Relaxed crystal structures

LiCa2NiN2 (Pmmm), relaxed in r2SCAN:
{"group": "Pmmm", "cell": {"a": 3.49, "b": 3.887, "c": 6.687}, "sites": [["Li", "1a", 0, 0, 0], ["Ca", "2t", 0.5, 0.5, 0.2478], ["Ni", "1c", 0, 0, 0.5], ["N", "1d", 0.5, 0, 0.5], ["N", "1e", 0, 0.5, 0]]}

Ca2NiRhN2 (Pmmm), relaxed in r2SCAN:
{"group": "Pmmm", "cell": {"a": 3.505, "b": 3.734, "c": 7.084}, "sites": [["Rh", "1a", 0, 0, 0], ["Ca", "2t", 0.5, 0.5, 0.2541], ["Ni", "1c", 0, 0, 0.5], ["N", "1d", 0.5, 0, 0.5], ["N", "1e", 0, 0.5, 0]]}

Ca3Ni2N3 (I4/mmm), relaxed in r2SCAN:
{"group": "I4/mmm", "cell": {"a": 3.554, "c": 19.151}, "sites": [["N", "2a", 0, 0, 0], ["Ca", "2b", 0, 0, 0.5], ["Ni", "4e", 0, 0, 0.0924], ["N", "4e", 0, 0, 0.1832], ["Ca", "4e", 0, 0, 0.311]]}

CaNiN2 (Amm2), relaxed in r2SCAN:
{"group": "Amm2", "cell": {"a": 3.684, "b": 4.263, "c": 5.962}, "sites": [["Ca", "2a", 0, 0, 0], ["Ni", "2b", 0.5, 0, 0.5827], ["N", "4e", 0.5, 0.1653, 0.2909]]}

Ca2NiB2N2 (P-4m2), relaxed in PBE:
{"group": "P-4m2", "cell": {"a": 3.65, "c": 6.906}, "sites": [["Ni", "1a", 0, 0, 0], ["B", "2g", 0, 0.5, 0.1279], ["N", "2g", 0, 0.5, 0.3263], ["Ca", "2g", 0, 0.5, 0.6771]]}

Ca2NiCoN2 (Pmmm), relaxed in r2SCAN:
{"group": "Pmmm", "cell": {"a": 3.53, "b": 3.552, "c": 7.054}, "sites": [["Co", "1a", 0, 0, 0], ["Ca", "2t", 0.5, 0.5, 0.2515], ["Ni", "1c", 0, 0, 0.5], ["N", "1d", 0.5, 0, 0.5], ["N", "1e", 0, 0.5, 0]]}

CaNiBeN (P4/nmm), relaxed in PBE:
{"group": "P4/nmm", "origin": 2, "cell": {"a": 3.492, "c": 8.579}, "sites": [["Ni", "2a", 0.75, 0.25, 0], ["Be", "2c", 0.25, 0.25, 0.1714], ["N", "2c", 0.25, 0.25, 0.3494], ["Ca", "2c", 0.25, 0.25, 0.6396]]}

Ca2NiIrN2 (Pmmm), relaxed in r2SCAN:
{"group": "Pmmm", "cell": {"a": 3.524, "b": 3.713, "c": 7.149}, "sites": [["Ir", "1a", 0, 0, 0], ["Ca", "2t", 0.5, 0.5, 0.2557], ["Ni", "1c", 0, 0, 0.5], ["N", "1d", 0.5, 0, 0.5], ["N", "1e", 0, 0.5, 0]]}
